Relaxed structures from a DFT study of the asymmetric 38.8° grain boundary (-8 -11 10)/(16 -5 -2) (Σ95) in L12 Al3Sc

They can include metastable forms and reference structures, such as a clean host or a free molecule. Learned potentials proposed many of the starting structures, and made any amorphous part.

A form of the boundary (405 Al and 135 Sc atoms), relaxed in r2SCAN:
540
Lattice="15.2907 0 0.0017 -3.2766 18.4383 -0.0155 -4.3051 6.6281 33.6485" pbc="T T T"
Sc 0 0 0
Al 7.645 0 0
Al 2.733 0.941 0.09
Al 10.367 0.936 0.139
Sc 5.465 1.875 0.207
Al 13.106 1.873 0.249
Al 0.547 2.816 0.345
Al 8.186 2.814 0.339
Al 3.276 3.751 0.435
Sc 10.914 3.749 0.467
Al 6.008 4.69 0.556
Al 13.653 4.684 0.59
Sc 1.093 5.628 0.665
Al 8.733 5.626 0.697
Al 3.825 6.565 0.806
Al 11.456 6.564 0.837
Al -1.092 7.5 0.946
Sc 6.555 7.507 0.955
Al 1.64 8.443 1.071
Al 9.289 8.438 1.09
Al 4.368 9.393 1.204
Sc 12.017 9.378 1.202
Al -0.546 10.325 1.343
Al 7.099 10.331 1.346
Sc 2.182 11.259 1.475
Al 9.831 11.258 1.493
Al 4.912 12.204 1.623
Al 12.561 12.196 1.626
Al 0.004 13.127 1.707
Sc 7.648 13.137 1.748
Al 2.74 14.069 1.856
Al 10.372 14.062 1.885
Sc -2.188 15.008 1.929
Al 5.461 15.008 2.004
Al 0.555 15.942 2.05
Al 8.185 15.938 2.112
Sc 3.283 16.889 2.205
Al 10.914 16.876 2.219
Al -1.654 17.817 2.284
Al 6 17.815 2.343
Al 1.094 18.76 2.4
Sc 8.737 18.751 2.456
Al 7.095 1.259 2.554
Al 14.742 1.26 2.553
Sc 2.181 2.186 2.634
Al 9.827 2.192 2.674
Al 4.911 3.137 2.741
Al 12.577 3.123 2.759
Al 0.006 4.072 2.885
Sc 7.627 4.068 2.871
Al 2.731 5.014 2.962
Al 10.358 5.029 3.014
Al 5.468 5.965 3.111
Sc 13.11 5.964 3.119
Al 0.557 6.88 3.205
Al 8.208 6.893 3.271
Sc 3.298 7.842 3.346
Al 10.918 7.849 3.405
Al -1.654 8.787 3.498
Al 6.01 8.791 3.495
Sc 8.725 9.713 3.624
Al 1.116 9.716 3.654
Al 3.815 10.664 3.793
Al 11.469 10.677 3.796
Sc -1.068 11.555 3.911
Al 6.588 11.602 3.926
Al 1.642 12.511 4.075
Al 9.332 12.489 4.141
Al 11.999 13.413 4.232
Sc 4.358 13.458 4.232
Al -0.526 14.348 4.172
Al 7.097 14.406 4.323
Al 2.18 15.309 4.371
Sc 9.834 15.299 4.437
Al -2.773 16.256 4.474
Sc -0.042 17.202 4.518
Al 4.864 16.259 4.633
Al 7.629 17.183 4.642
Al 10.418 18.126 4.79
Al 2.721 18.178 4.755
Al 3.853 1.597 4.929
Al -2.228 19.073 4.867
Sc 5.463 19.055 4.891
Al 11.478 1.543 4.988
Al 6.519 2.513 5.131
Al 1.646 3.436 5.137
Al 9.257 3.443 5.14
Sc 14.188 2.53 5.155
Al 11.992 4.348 5.187
Sc 4.337 4.441 5.263
Al -0.591 5.331 5.441
Al 7.055 5.351 5.392
Al 2.198 6.306 5.45
Al 12.575 7.272 5.62
Sc 9.827 6.313 5.683
Al 4.923 7.257 5.69
Sc 0.029 8.102 5.708
Al 7.622 8.193 5.777
Al 10.466 9.256 5.903
Al 2.745 9.114 5.96
Sc 5.469 10.051 6.025
Al -2.236 10.03 6.133
Al 0.57 10.929 6.383
Al 8.261 10.952 6.384
Al 6.07 12.836 6.43
Al -1.765 12.688 6.468
Al -1.259 15.435 6.497
Al 3.256 11.853 6.558
Sc 1.077 13.776 6.629
Al 8.79 13.63 6.718
Al 1.622 16.611 6.687
Al 9.299 16.668 6.82
Sc 6.571 15.729 6.938
Al -0.589 18.693 6.995
Al 3.814 14.649 7.056
Al 4.278 17.446 7.216
Al 11.389 14.514 7.269
Sc -3.178 17.401 7.269
Al 7.296 18.493 7.28
Al 0.58 1.886 7.372
Al 8.088 1.946 7.395
Sc 10.933 2.877 7.374
Al 3.335 2.897 7.458
Al 8.513 4.551 7.491
Sc 1.205 4.769 7.544
Al 11.879 5.541 7.516
Sc 2.148 19.34 7.493
Al 5.925 3.785 7.667
Al 3.812 5.859 7.802
Al 9.237 8.185 7.949
Sc 6.643 6.628 7.983
Sc 10.899 11.584 7.955
Al -0.916 6.519 8.091
Al 1.703 7.618 8.1
Al -1.403 3.677 8.179
Al -0.537 9.128 8.178
Sc 12.021 8.3 8.336
Al 4.273 8.674 8.299
Al 10.007 19.296 8.25
Al 6.955 9.43 8.437
Al 5.216 11.322 8.601
Al -0.393 16.707 8.606
Al 6.616 13.705 8.849
Sc -1.171 13.976 8.873
Al -1.76 11.175 9.071
Al 9.951 16.349 9.243
Sc 9.888 5.866 9.338
Sc 2.346 16.216 9.258
Al 9.347 13.569 9.444
Al 1.717 3.002 9.553
Al 9.23 3.1 9.613
Al 1.571 13.525 9.624
Sc 5.495 18.694 9.592
Al -2.054 18.766 9.644
Sc 1.13 10.712 9.734
Al 8.802 10.725 9.833
Al 5.073 5.191 9.937
Al 5.059 15.882 9.852
Al 4.413 2.55 10.035
Al 12.561 5.637 10.016
Al -2.744 15.996 10.014
Sc 12.041 2.73 10.242
Al 8.157 7.819 10.343
Al 0.411 7.921 10.412
Sc 4.321 13.135 10.446
Al 11.954 13.073 10.385
Al 8.238 18.309 10.434
Al 0.682 18.341 10.473
Al 7.613 5.013 10.644
Sc 0.004 5.06 10.611
Al 11.472 10.247 10.669
Al 3.833 10.273 10.72
Sc 3.287 7.385 10.779
Sc 7.696 15.48 10.836
Al 7.063 2.224 10.931
Al -0.534 2.256 10.993
Al 0.073 15.469 10.971
Al 10.988 7.558 11.183
Al -0.534 12.602 11.254
Al 7.116 12.652 11.25
Al 3.34 17.869 11.335
Sc 10.946 17.923 11.35
Al 2.783 4.578 11.45
Sc 6.592 9.848 11.529
Al -1.111 9.851 11.555
Al 10.428 4.62 11.67
Al 10.399 15.071 11.734
Al 2.769 15.053 11.759
Al 6.022 6.992 11.926
Sc -1.05 20.203 11.943
Al 6.601 20.198 11.893
Al -1.607 7.084 12.013
Al 2.179 12.203 12.048
Sc 9.833 12.242 12.079
Al -1.587 17.432 12.193
Al 6.062 17.427 12.157
Sc 5.492 4.151 12.429
Al 13.172 4.213 12.4
Al 1.679 9.42 12.356
Al 9.31 9.436 12.436
Sc -2.162 14.623 12.553
Al 5.509 14.644 12.564
Al 1.683 19.806 12.719
Al 9.314 19.828 12.708
Al 1.163 6.593 12.752
Sc 8.768 6.609 12.865
Al -2.711 11.804 12.897
Al 4.944 11.79 12.9
Al 8.77 17.035 13.042
Sc 1.154 17.024 13.088
Al 0.583 3.787 13.177
Al 8.218 3.762 13.215
Al 4.391 8.966 13.181
Sc 12.039 9.033 13.352
Al 8.218 14.209 13.41
Al 0.578 14.198 13.453
Al 3.852 6.194 13.607
Al -3.256 19.404 13.559
Sc 4.403 19.385 13.556
Al 11.519 6.211 13.718
Sc 0.038 11.391 13.809
Al 7.675 11.382 13.785
Al -3.794 16.598 13.91
Al 3.877 16.59 13.915
Al 3.305 3.362 14.042
Sc 10.964 3.356 14.08
Al -0.508 8.589 14.131
Al 7.118 8.581 14.128
Sc 3.32 13.765 14.26
Al 10.953 13.788 14.272
Al -0.502 18.965 14.429
Al 7.137 18.971 14.401
Sc -1.028 5.766 14.545
Al 6.584 5.769 14.517
Al 2.767 10.956 14.607
Al 10.398 10.983 14.635
Al -1.057 16.168 14.77
Sc 6.593 16.17 14.765
Al -1.599 2.943 14.897
Al 2.771 21.361 14.917
Sc 2.214 8.158 14.959
Al 9.858 8.166 15.015
Al -1.605 13.367 15.127
Al 6.041 13.359 15.127
Al 1.686 5.346 15.345
Al 2.231 18.553 15.273
Sc 9.859 18.562 15.254
Al 9.314 5.338 15.396
Sc 5.481 10.545 15.458
Al -2.147 10.559 15.495
Al 1.688 15.742 15.63
Al 9.32 15.75 15.597
Sc -2.144 20.964 15.722
Al 5.484 20.956 15.749
Al 4.939 7.739 15.813
Al -2.692 7.737 15.865
Al 1.137 12.941 15.983
Sc 8.768 12.944 15.976
Al -2.696 18.141 16.102
Al 4.947 18.132 16.116
Sc 4.4 4.93 16.195
Al 12.05 4.925 16.234
Al 0.588 10.13 16.334
Al 8.213 10.135 16.333
Sc -3.245 15.327 16.469
Al 4.408 15.328 16.488
Al 0.586 20.536 16.587
Al 8.222 20.537 16.592
Al 0.04 7.328 16.696
Sc 7.667 7.324 16.686
Al -3.789 12.519 16.827
Al 3.856 12.519 16.827
Sc 0.046 17.715 16.969
Al 7.672 17.711 16.958
Al -0.51 4.502 17.062
Al 7.127 4.502 17.067
Al 3.305 9.711 17.167
Sc 10.958 9.712 17.185
Al -0.5 14.903 17.322
Al 7.124 14.908 17.321
Al -4.337 20.114 17.42
Al 2.765 6.907 17.538
Sc 3.313 20.109 17.459
Al 10.409 6.898 17.552
Sc -1.055 12.095 17.679
Al 6.576 12.097 17.671
Al 2.773 17.3 17.841
Al 10.405 17.302 17.789
Al 2.228 4.083 17.905
Sc 9.857 4.075 17.932
Al 6.025 9.297 18.025
Al -1.607 9.288 18.057
Sc 2.231 14.494 18.196
Al 9.86 14.48 18.16
Al -1.601 19.701 18.258
Al 6.027 19.693 18.31
Sc -2.146 6.476 18.4
Al 5.482 6.486 18.381
Al 1.672 11.68 18.527
Al 9.318 11.672 18.528
Al -2.146 16.872 18.64
Sc 5.499 16.881 18.695
Al 1.665 22.116 18.721
Al 9.312 22.096 18.758
Sc 1.12 8.869 18.89
Al 8.77 8.871 18.885
Al -2.685 14.056 19.019
Al 4.946 14.083 19.048
Al 1.129 19.27 19.138
Sc 8.74 19.272 19.109
Al 8.214 6.073 19.225
Al 0.576 6.068 19.253
Al -3.24 11.251 19.382
Sc 4.393 11.274 19.395
Al 0.595 16.457 19.527
Al 8.221 16.45 19.523
Sc -3.251 21.683 19.574
Al 4.408 21.677 19.613
Al 3.836 8.449 19.739
Al 11.506 8.441 19.744
Sc 7.675 13.648 19.845
Al 0.038 13.657 19.869
Al -3.806 18.828 19.936
Al 3.861 18.845 20.047
Al 10.969 5.635 20.095
Sc 3.31 5.653 20.098
Al -0.505 10.83 20.245
Al 7.135 10.841 20.202
Sc -4.326 16.006 20.303
Al -0.505 21.277 20.439
Al 3.322 16.073 20.473
Al 7.129 21.252 20.477
Al -1.058 8.004 20.612
Sc 6.558 8.015 20.567
Al 2.768 13.249 20.754
Al 10.424 13.235 20.757
Sc -1.055 18.43 20.789
Al -1.601 5.211 20.947
Al 6.03 5.233 20.935
Al 6.549 18.446 20.903
Al 2.204 10.395 21.09
Sc 9.875 10.416 21.101
Al -1.598 15.603 21.219
Sc 2.221 20.888 21.225
Al 6.034 15.619 21.298
Al -5.459 20.826 21.254
Al 1.651 7.611 21.498
Al 9.3 7.607 21.461
Sc -2.121 12.797 21.575
Al 5.533 12.836 21.606
Al 9.319 17.955 21.642
Sc 8.763 4.836 21.711
Al 1.691 18.047 21.728
Al 1.112 4.841 21.761
Al -2.686 9.968 21.921
Al 4.944 9.986 21.895
Al -2.716 20.419 21.985
Sc 1.121 15.19 22.126
Al 8.824 15.188 22.099
Al 4.93 20.461 22.205
Sc -3.233 7.116 22.305
Al 4.372 7.17 22.32
Al 0.597 12.387 22.404
Al 8.247 12.437 22.401
Al -3.275 17.48 22.472
Al 7.64 9.569 22.684
Al 0.65 22.814 22.723
Al 8.247 22.783 22.661
Sc 0.017 9.559 22.818
Al 3.88 14.766 22.934
Sc 4.426 17.654 22.875
Al -3.76 14.792 22.986
Al 0.1 20.025 23.01
Sc 7.709 19.978 23.043
Al -0.525 6.73 23.22
Al 7.03 6.698 23.181
Sc 3.392 11.904 23.208
Al 7.302 17.118 23.243
Al -4.242 11.965 23.27
Al -0.444 17.22 23.311
Sc -4.328 22.309 23.412
Al 10.456 9.043 23.64
Al -4.848 19.401 23.638
Al 3.3 22.489 23.619
Al 2.64 19.848 23.717
Al 2.654 9.157 23.803
Al -1.09 14.313 23.821
Sc 6.583 14.326 23.92
Al 9.766 6.273 24.01
Al 6.142 11.514 24.03
Al -1.517 21.939 24.041
Sc 2.217 6.345 24.062
Al 5.995 22.037 24.102
Al -1.634 11.47 24.21
Sc -2.175 19.173 24.317
Al -2.238 8.689 24.411
Sc 5.366 8.823 24.397
Al 9.473 13.864 24.584
Sc 8.884 11.062 24.782
Al 1.097 11.334 24.805
Al 8.105 8.332 25.048
Al 2.497 13.717 25.053
Al 0.758 15.609 25.217
Sc -4.308 16.739 25.318
Al -2.294 5.743 25.404
Al 3.44 16.365 25.355
Al 8.25 15.911 25.477
Al 9.116 21.362 25.476
Al 6.009 17.421 25.554
Al 8.629 18.519 25.563
Sc -3.187 13.455 25.7
Al -1.524 16.853 25.706
Sc 1.07 18.411 25.671
Al 3.901 19.18 25.852
Al 1.788 21.254 25.988
Al -4.166 19.498 26.138
Sc 6.508 20.269 26.111
Sc 5.565 5.699 26.161
Al -0.8 20.488 26.163
Al 4.378 22.142 26.196
Sc -3.221 22.162 26.28
Al -0.375 23.093 26.26
Al 7.133 23.153 26.282
Al 0.417 6.546 26.375
Al 3.434 7.593 26.439
Sc 10.891 7.638 26.386
Al -3.676 10.525 26.385
Al 3.899 10.39 26.598
Al 8.302 6.346 26.66
Sc 1.141 9.31 26.716
Al -1.586 8.371 26.834
Al -1.078 11.409 26.936
Al 6.091 8.428 26.968
Sc 6.636 11.262 27.025
Al 4.457 13.186 27.096
Al 8.972 9.603 27.158
Al 1.643 12.202 27.224
Al 9.478 12.351 27.186
Al -0.548 14.087 27.27
Al 7.143 14.109 27.272
Al 9.949 15.009 27.522
Sc 2.243 14.988 27.63
Al 4.968 15.925 27.694
Al -2.754 15.783 27.752
Al 0.091 16.845 27.877
Sc 7.683 16.937 27.946
Al -4.862 17.767 28.035
Al 2.79 17.782 27.964
Sc -2.114 18.726 27.972
Al 5.515 18.733 28.204
Al 8.304 19.708 28.213
Al 0.658 19.687 28.263
Sc 3.376 20.598 28.391
Al -4.28 20.691 28.468
Al -1.544 21.596 28.514
Al 6.067 21.602 28.517
Sc -6.475 22.509 28.499
Al 1.194 22.526 28.523
Al 3.86 23.442 28.726
Al -3.765 23.496 28.667
Sc 2.25 5.983 28.764
Al 9.941 5.966 28.787
Al -2.705 6.913 28.864
Al 4.992 6.861 28.899
Al 0.084 7.856 29.012
Al 2.849 8.78 29.021
Sc 7.755 7.837 29.137
Al 10.486 8.783 29.18
Sc -2.121 9.739 29.218
Al 5.533 9.729 29.284
Al 0.615 10.633 29.331
Al -4.286 11.626 29.423
Sc 3.355 11.581 29.423
Al 8.238 10.69 29.483
Al -1.619 12.55 29.513
Al 6.071 12.528 29.579
Al 1.125 13.436 29.728
Sc 8.781 13.484 29.743
Al -3.756 14.362 29.859
Al 3.898 14.375 29.861
Sc -1.012 15.326 30.03
Al 6.597 15.322 30
Al 1.703 16.248 30.16
Al 9.367 16.252 30.156
Al -3.206 17.19 30.249
Sc 4.414 17.197 30.309
Al -0.495 18.146 30.383
Al 7.155 18.158 30.45
Sc -5.397 19.075 30.535
Al 2.244 19.074 30.543
Al -2.645 20.01 30.641
Al 4.981 20.025 30.693
Sc 0.086 20.97 30.784
Al 7.707 20.967 30.77
Al -4.864 21.915 30.895
Al 2.802 21.902 30.913
Al -2.114 22.847 30.98
Sc 5.532 22.853 31.021
Al -7.03 23.778 31.102
Al 0.618 23.78 31.1
Sc -1.025 6.287 31.199
Al 6.619 6.279 31.255
Al 1.712 7.224 31.311
Al 9.366 7.222 31.371
Sc 4.43 8.15 31.449
Al -3.202 8.162 31.435
Al -0.472 9.101 31.542
Al 7.158 9.097 31.604
Al 2.252 10.031 31.65
Sc 9.901 10.031 31.725
Al -2.659 10.977 31.77
Al 4.973 10.97 31.799
Sc 0.065 11.902 31.907
Al 7.709 11.912 31.948
Al -4.849 12.843 32.028
Al 2.801 12.835 32.031
Al -2.118 13.78 32.161
Sc 5.531 13.78 32.18
Al 0.614 14.708 32.309
Al 8.259 14.714 32.312
Al 3.344 15.646 32.45
Sc -4.304 15.66 32.453
Al -1.576 16.601 32.565
Al 6.072 16.596 32.584
Sc 1.157 17.531 32.7
Al 8.805 17.539 32.709
Al -3.743 18.475 32.817
Al 3.888 18.474 32.848
Al -1.02 19.413 32.957
Sc 6.62 19.411 32.99
Al 1.704 20.349 33.098
Al -5.941 20.355 33.065
Sc -3.201 21.29 33.188
Al 4.437 21.288 33.22
Al -0.473 22.225 33.316
Al 7.166 22.223 33.31
Al -5.393 23.166 33.405
Sc 2.248 23.164 33.447
Al -2.654 24.103 33.515
Al 4.98 24.098 33.564
